Relaxed point defects in SbPt2Ni9 (P-3m1)

Each is one defect in a periodic cell, named by the atoms that it adds and removes. Nearby atoms may have rearranged, and its site needn't be the most stable one. Unless it was free, the lattice is the bulk crystal's, which may come from another functional.

One interstitial H atom (HNi9Pt2Sb, net moment 5.5 μB), relaxed in r2SCAN with the lattice free:
13
Lattice="2.5878 4.4822 0 2.5878 -4.4822 0 0 -8.9645 -6.3354" pbc="T T T"
Ni 2.587 -9.043 -6.304
Ni 1.293 -6.802 -6.304
Ni 3.881 -6.802 -6.304
Sb 2.587 -4.561 -6.304
Ni 2.587 -6.081 -4.183
Ni 1.27 -3.801 -4.183
Ni 3.904 -3.801 -4.183
Pt 2.587 -1.573 -4.23
H 2.587 -4.561 -3.136
Ni 2.587 -3.04 -2.09
Ni 1.316 -0.839 -2.09
Ni 3.858 -0.839 -2.09
Pt 2.587 1.415 -2.043
